Relaxed structures from a DFT study of these cases:
- Rh (Fm-3m)
- pseudomorphic Rh on Au(110)

They can include metastable forms and reference structures, such as a clean host or a free molecule. Learned potentials proposed many of the starting structures, and made any amorphous part.

Whole layers (Au11Rh, net moment 1.2 μB), relaxed in r2SCAN+rVV10 with the first 3 atoms held:
12
Lattice="2.8996 0 0 0 4.1007 0 0 0 36.5" pbc="T T F"
Au 0 0 2
Au 1.45 2.05 3.45
Au 0 0 4.9
Au 1.45 2.05 6.351
Au 0 0 7.796
Au 1.45 2.05 9.252
Au 0 0 10.694
Au 1.45 2.05 12.146
Au 0 0 13.607
Au 1.45 2.05 14.987
Au 0 0 16.698
Rh 1.45 2.05 17.66

Whole layers (Au11Rh, net moment 0.2 μB), relaxed in PBEsol with the first 3 atoms held:
12
Lattice="2.8872 0 0 0 4.0832 0 0 0 36.3441" pbc="T T F"
Au 0 0 1.992
Au 1.444 2.042 3.435
Au 0 0 4.879
Au 1.444 2.042 6.322
Au 0 0 7.762
Au 1.444 2.042 9.209
Au 0 0 10.648
Au 1.444 2.042 12.089
Au 0 0 13.548
Au 1.444 2.042 14.913
Au 0 0 16.66
Rh 1.444 2.042 17.544

Whole layers (Au11Rh, net moment 0.4 μB), relaxed in rev-vdW-DF2 with the first 3 atoms held:
12
Lattice="2.9225 0 0 0 4.133 0 0 0 36.7876" pbc="T T F"
Au 0 0 2.016
Au 1.461 2.067 3.477
Au 0 0 4.938
Au 1.461 2.067 6.401
Au 0 0 7.857
Au 1.461 2.067 9.324
Au 0 0 10.779
Au 1.461 2.067 12.24
Au 0 0 13.714
Au 1.461 2.067 15.097
Au 0 0 16.882
Rh 1.461 2.067 17.758

Whole layers (Au11Rh, net moment 0.9 μB), relaxed in RPBE with the first 3 atoms held:
12
Lattice="2.9686 0 0 0 4.1982 0 0 0 37.368" pbc="T T F"
Au 0 0 2.048
Au 1.484 2.099 3.532
Au 0 0 5.016
Au 1.484 2.099 6.504
Au 0 0 7.979
Au 1.484 2.099 9.474
Au 0 0 10.945
Au 1.484 2.099 12.438
Au 0 0 13.925
Au 1.484 2.099 15.341
Au 0 0 17.174
Rh 1.484 2.099 18.041

Whole layers (Au11Rh2), relaxed in PBEsol with the first 3 atoms held:
13
Lattice="2.8872 0 0 0 4.0832 0 0 0 36.3441" pbc="T T F"
Au 0 0 1.992
Au 1.444 2.042 3.435
Au 0 0 4.879
Au 1.444 2.042 6.319
Au 0 0 7.769
Au 1.444 2.041 9.207
Au 0 0 10.659
Au 1.444 2.041 12.094
Au 0 0 13.552
Au 1.444 2.041 14.971
Au 0 0 16.452
Rh 1.444 2.041 17.753
Rh 1.444 0 18.967

Whole layers (Au11Rh2, net moment 0.9 μB), relaxed in rev-vdW-DF2 with the first 3 atoms held:
13
Lattice="2.9225 0 0 0 4.133 0 0 0 36.7876" pbc="T T F"
Au 0 0 2.016
Au 1.461 2.067 3.477
Au 0 0 4.938
Au 1.461 2.067 6.397
Au 0 0 7.863
Au 1.461 2.067 9.318
Au 0 0 10.788
Au 1.461 2.066 12.239
Au 0 0 13.715
Au 1.461 2.066 15.149
Au 0 0 16.65
Rh 1.461 2.066 17.958
Rh 1.461 0 19.189

Whole layers (Au11Rh2, net moment 1.6 μB), relaxed in RPBE with the first 3 atoms held:
13
Lattice="2.9686 0 0 0 4.1982 0 0 0 37.368" pbc="T T F"
Au 0 0 2.048
Au 1.484 2.099 3.532
Au 0 0 5.016
Au 1.484 2.099 6.501
Au 0 0 7.99
Au 1.484 2.099 9.47
Au 0 0 10.964
Au 1.484 2.099 12.439
Au 0 4.198 13.941
Au 1.484 2.099 15.394
Au 0 4.198 16.926
Rh 1.484 2.099 18.241
Rh 1.484 4.198 19.482

Whole layers (Au11Rh2, net moment 2.2 μB), relaxed in r2SCAN+rVV10 with the first 3 atoms held:
13
Lattice="2.8996 0 0 0 4.1007 0 0 0 36.5" pbc="T T F"
Au 0 0 2
Au 1.45 2.05 3.45
Au 0 0 4.9
Au 1.45 2.05 6.349
Au 0 0 7.806
Au 1.45 2.05 9.249
Au 0 0 10.711
Au 1.45 2.05 12.15
Au 0 0 13.619
Au 1.45 2.05 15.037
Au 0 0 16.538
Rh 1.45 2.05 17.831
Rh 1.45 0 19.092

Whole layers (Au11Rh2, net moment 2.1 μB), relaxed in r2SCAN+rVV10 with the first 3 atoms held:
13
Lattice="2.8996 0 0 0 4.1007 0 0 0 36.5" pbc="T T F"
Au 0 0 2
Au 1.45 2.05 3.45
Au 0 0 4.9
Au 1.45 2.05 6.348
Au 0 0 7.809
Au 1.45 2.05 9.248
Au 0 0 10.715
Au 1.45 2.05 12.157
Au 0 0 13.604
Au 1.45 2.05 15.094
Au 0 0 16.448
Rh 0 2.05 18.211
Rh 1.45 0 18.911

Whole layers (Au11Rh2, net moment 2.2 μB), relaxed in r2SCAN+rVV10 with the first 3 atoms held:
13
Lattice="2.8996 0 0 0 4.1007 0 0 0 36.5" pbc="T T F"
Au 0 0 2
Au 1.45 2.05 3.45
Au 0 0 4.9
Au 1.45 2.05 6.346
Au 0 0 7.806
Au 1.45 2.05 9.245
Au 0 0 10.706
Au 1.45 2.05 12.153
Au 0 0 13.586
Au 1.45 2.05 15.094
Au 0 0 16.414
Rh 0 2.05 18.125
Rh 0 0 19.316

Whole layers (Au11Rh2, net moment 2.5 μB), relaxed in r2SCAN+rVV10 with the first 3 atoms held:
13
Lattice="2.8996 0 0 0 4.1007 0 0 0 36.5" pbc="T T F"
Au 0 0 2
Au 1.45 2.05 3.45
Au 0 0 4.9
Au 1.448 2.05 6.348
Au 2.895 0 7.806
Au 1.442 2.05 9.249
Au 2.889 4.1 10.708
Au 1.437 2.049 12.157
Au 2.886 4.1 13.598
Au 1.434 2.049 15.073
Au 2.883 4.099 16.444
Rh 1.434 2.049 18.008
Rh 2.884 4.099 19.036

Whole layers (Au11Rh2), relaxed in PBEsol with the first 3 atoms held:
13
Lattice="2.8872 0 0 0 4.0832 0 0 0 36.3441" pbc="T T F"
Au 0 0 1.992
Au 1.444 2.042 3.435
Au 0 0 4.879
Au 1.444 2.042 6.318
Au 0.001 0 7.771
Au 1.445 2.042 9.207
Au 0.001 0 10.658
Au 1.445 2.042 12.103
Au 0.002 0 13.531
Au 1.446 2.042 15.011
Au 0.002 0 16.341
Rh 1.448 2.042 17.99
Rh 0.004 0 18.91

Whole layers (Au11Rh2), relaxed in rev-vdW-DF2 with the first 3 atoms held:
13
Lattice="2.9225 0 0 0 4.133 0 0 0 36.7876" pbc="T T F"
Au 0 0 2.016
Au 1.461 2.067 3.477
Au 0 0 4.938
Au 1.461 2.067 6.398
Au 2.922 0 7.868
Au 1.46 2.067 9.324
Au 2.921 0 10.793
Au 1.46 2.067 12.258
Au 2.92 0 13.703
Au 1.456 2.067 15.204
Au 2.917 0 16.545
Rh 1.424 2.067 18.217
Rh 2.876 0 19.14

Whole layers (Au11Rh2, net moment 1.6 μB), relaxed in RPBE with the first 3 atoms held:
13
Lattice="2.9686 0 0 0 4.1982 0 0 0 37.368" pbc="T T F"
Au 0 0 2.048
Au 1.484 2.099 3.532
Au 0 0 5.016
Au 1.484 2.099 6.5
Au 0 0 7.994
Au 1.484 2.099 9.472
Au 0 0 10.967
Au 1.484 2.099 12.452
Au 0 0 13.926
Au 1.484 2.099 15.445
Au 0 0 16.819
Rh 1.484 2.099 18.477
Rh 0 0 19.447

Whole layers (Au11Rh3, net moment 0.5 μB), relaxed in PBEsol with the first 3 atoms held:
14
Lattice="2.8872 0 0 0 4.0832 0 0 0 36.3441" pbc="T T F"
Au 0 0 1.992
Au 1.444 2.042 3.435
Au 0 0 4.879
Au 1.444 2.042 6.32
Au 0 0 7.768
Au 1.444 2.042 9.205
Au 0 0 10.657
Au 1.444 2.042 12.092
Au 0 0.001 13.551
Au 1.444 2.042 14.96
Au 0 0.001 16.476
Rh 1.444 2.042 17.695
Rh 1.444 0.001 19.205
Rh 0 2.042 19.86

Whole layers (Au11Rh3, net moment 0.5 μB), relaxed in rev-vdW-DF2 with the first 3 atoms held:
14
Lattice="2.9225 0 0 0 4.133 0 0 0 36.7876" pbc="T T F"
Au 0 0 2.016
Au 1.461 2.067 3.477
Au 0 0 4.938
Au 1.461 2.067 6.399
Au 0 0 7.864
Au 1.461 2.067 9.32
Au 0 0 10.789
Au 1.461 2.066 12.243
Au 0 0 13.717
Au 1.461 2.066 15.144
Au 0 0 16.681
Rh 1.461 2.066 17.907
Rh 1.461 0 19.426
Rh 0 2.066 20.078

Whole layers (Au11Rh3, net moment 1.4 μB), relaxed in RPBE with the first 3 atoms held:
14
Lattice="2.9686 0 0 0 4.1982 0 0 0 37.368" pbc="T T F"
Au 0 0 2.048
Au 1.484 2.099 3.532
Au 0 0 5.016
Au 1.484 2.099 6.502
Au 0 0 7.989
Au 1.484 2.099 9.47
Au 0 0 10.961
Au 1.484 2.099 12.441
Au 0 0 13.936
Au 1.484 2.099 15.389
Au 0 4.198 16.954
Rh 1.484 2.099 18.185
Rh 1.484 4.198 19.724
Rh 0 2.099 20.379

Whole layers (Au11Rh3, net moment 3.8 μB), relaxed in r2SCAN+rVV10 with the first 3 atoms held:
14
Lattice="2.8996 0 0 0 4.1007 0 0 0 36.5" pbc="T T F"
Au 0 0 2
Au 1.45 2.05 3.45
Au 0 0 4.9
Au 1.45 2.051 6.349
Au 0.002 0.001 7.807
Au 1.452 2.051 9.25
Au 0.003 0.001 10.71
Au 1.454 2.052 12.154
Au 0.004 0.002 13.611
Au 1.454 2.053 15.052
Au 0.004 0.003 16.507
Rh 1.453 2.053 17.858
Rh 0.001 0.003 19.267
Rh 1.451 2.054 20.303

Whole layers (Au11Rh3, net moment 3 μB), relaxed in r2SCAN+rVV10 with the first 3 atoms held:
14
Lattice="2.8996 0 0 0 4.1007 0 0 0 36.5" pbc="T T F"
Au 0 0 2
Au 1.45 2.05 3.45
Au 0 0 4.9
Au 1.45 2.05 6.347
Au 0 0 7.802
Au 1.45 2.05 9.248
Au 0 0 10.698
Au 1.45 2.05 12.156
Au 0 0 13.58
Au 1.45 2.05 15.079
Au 0 0 16.426
Rh 1.45 2.05 17.989
Rh 0 0 19.062
Rh 0 2.05 20.319

Whole layers (Au11Rh3, net moment 2.8 μB), relaxed in r2SCAN+rVV10 with the first 3 atoms held:
14
Lattice="2.8996 0 0 0 4.1007 0 0 0 36.5" pbc="T T F"
Au 0 0 2
Au 1.45 2.05 3.45
Au 0 0 4.9
Au 1.45 2.05 6.35
Au 0 0 7.804
Au 1.45 2.05 9.25
Au 0 0 10.706
Au 1.45 2.05 12.151
Au 0 4.1 13.612
Au 1.45 2.05 15.03
Au 0 4.1 16.554
Rh 1.45 2.05 17.772
Rh 1.45 4.1 19.308
Rh 0 2.05 20.01

Whole layers (Au11Rh3, net moment 2.8 μB), relaxed in r2SCAN+rVV10 with the first 3 atoms held:
14
Lattice="2.8996 0 0 0 4.1007 0 0 0 36.5" pbc="T T F"
Au 0 0 2
Au 1.45 2.05 3.45
Au 0 0 4.9
Au 1.45 2.05 6.35
Au 0 0 7.802
Au 1.45 2.05 9.25
Au 0 0 10.703
Au 1.45 2.05 12.149
Au 0 0 13.608
Au 1.45 2.05 15.029
Au 0 0 16.542
Rh 1.45 2.05 17.776
Rh 1.45 0 19.183
Rh 1.45 2.05 20.496

Whole layers (Au11Rh3, net moment 2.3 μB), relaxed in r2SCAN+rVV10 with the first 3 atoms held:
14
Lattice="2.8996 0 0 0 4.1007 0 0 0 36.5" pbc="T T F"
Au 0 0 2
Au 1.45 2.05 3.45
Au 0 0 4.9
Au 1.45 2.05 6.348
Au 0 0 7.805
Au 1.45 2.05 9.249
Au 0 0 10.705
Au 1.45 2.05 12.159
Au 0 0 13.585
Au 1.45 2.05 15.11
Au 0 4.1 16.422
Rh 0 2.05 18.164
Rh 1.45 4.1 18.964
Rh 1.45 2.05 20.347

Whole layers (Au11Rh3, net moment 3.5 μB), relaxed in r2SCAN+rVV10 with the first 3 atoms held:
14
Lattice="2.8996 0 0 0 4.1007 0 0 0 36.5" pbc="T T F"
Au 0 0 2
Au 1.45 2.05 3.45
Au 0 0 4.9
Au 1.45 2.051 6.348
Au 0 0.001 7.806
Au 1.45 2.053 9.25
Au 0 0.003 10.706
Au 1.45 2.054 12.161
Au 0 0.005 13.584
Au 1.45 2.058 15.11
Au 0 0.008 16.422
Rh 0 2.059 18.035
Rh 1.45 0.009 19.296
Rh 0 2.059 20.432

Whole layers (Au11Rh3, net moment 2.8 μB), relaxed in r2SCAN+rVV10 with the first 3 atoms held:
14
Lattice="2.8996 0 0 0 4.1007 0 0 0 36.5" pbc="T T F"
Au 0 0 2
Au 1.45 2.05 3.45
Au 0 0 4.9
Au 1.45 2.05 6.347
Au 0 0 7.803
Au 1.45 2.05 9.247
Au 0 0 10.698
Au 1.45 2.05 12.16
Au 0 0 13.568
Au 1.45 2.051 15.126
Au 0 0 16.393
Rh 0 2.05 18.012
Rh 0 4.1 19.52
Rh 1.45 2.05 20.214

Whole layers (Au11Rh3, net moment 2.5 μB), relaxed in r2SCAN+rVV10 with the first 3 atoms held:
14
Lattice="2.8996 0 0 0 4.1007 0 0 0 36.5" pbc="T T F"
Au 0 0 2
Au 1.45 2.05 3.45
Au 0 0 4.9
Au 1.45 2.05 6.348
Au 0 0 7.802
Au 1.45 2.05 9.249
Au 0 0 10.698
Au 1.45 2.05 12.16
Au 0 0 13.57
Au 1.45 2.05 15.119
Au 0 0 16.391
Rh 0 2.05 18.064
Rh 0 4.1 19.38
Rh 0 2.05 20.644

Whole layers (Au11Rh, net moment 1.1 μB), relaxed in r2SCAN+rVV10 with the first 3 atoms held:
12
Lattice="2.8996 0 0 0 4.1007 0 0 0 36.5" pbc="T T F"
Au 0 0 2
Au 1.45 2.05 3.45
Au 0 0 4.9
Au 1.45 2.05 6.347
Au 0 0 7.804
Au 1.45 2.05 9.249
Au 0 0 10.706
Au 1.45 2.05 12.145
Au 0 0 13.611
Au 1.45 2.05 15.012
Rh 0 0 16.479
Au 1.45 2.05 17.739

Whole layers (Au11Rh, net moment 0.5 μB), relaxed in PBEsol with the first 3 atoms held:
12
Lattice="2.8872 0 0 0 4.0832 0 0 0 36.3441" pbc="T T F"
Au 0 0 1.992
Au 1.444 2.042 3.435
Au 0 0 4.879
Au 1.444 2.042 6.316
Au 0 0 7.763
Au 1.444 2.042 9.2
Au 0 0 10.647
Au 1.444 2.042 12.077
Au 0 0 13.533
Au 1.444 2.042 14.921
Rh 0 0 16.375
Au 1.444 2.042 17.616

Whole layers (Au11Rh, net moment 0.6 μB), relaxed in rev-vdW-DF2 with the first 3 atoms held:
12
Lattice="2.9225 0 0 0 4.133 0 0 0 36.7876" pbc="T T F"
Au 0 0 2.016
Au 1.461 2.067 3.477
Au 0 0 4.938
Au 1.461 2.067 6.396
Au 0 0 7.862
Au 1.461 2.067 9.319
Au 0 0 10.786
Au 1.461 2.067 12.235
Au 0 0 13.71
Au 1.461 2.067 15.119
Rh 0 0 16.577
Au 1.461 2.067 17.854

Whole layers (Au11Rh, net moment 0.9 μB), relaxed in RPBE with the first 3 atoms held:
12
Lattice="2.9686 0 0 0 4.1982 0 0 0 37.368" pbc="T T F"
Au 0 0 2.048
Au 1.484 2.099 3.532
Au 0 0 5.016
Au 1.484 2.099 6.498
Au 0 0 7.988
Au 1.484 2.099 9.468
Au 0 0 10.959
Au 1.484 2.099 12.431
Au 0 0 13.932
Au 1.484 2.099 15.362
Rh 0 0 16.841
Au 1.484 2.099 18.14
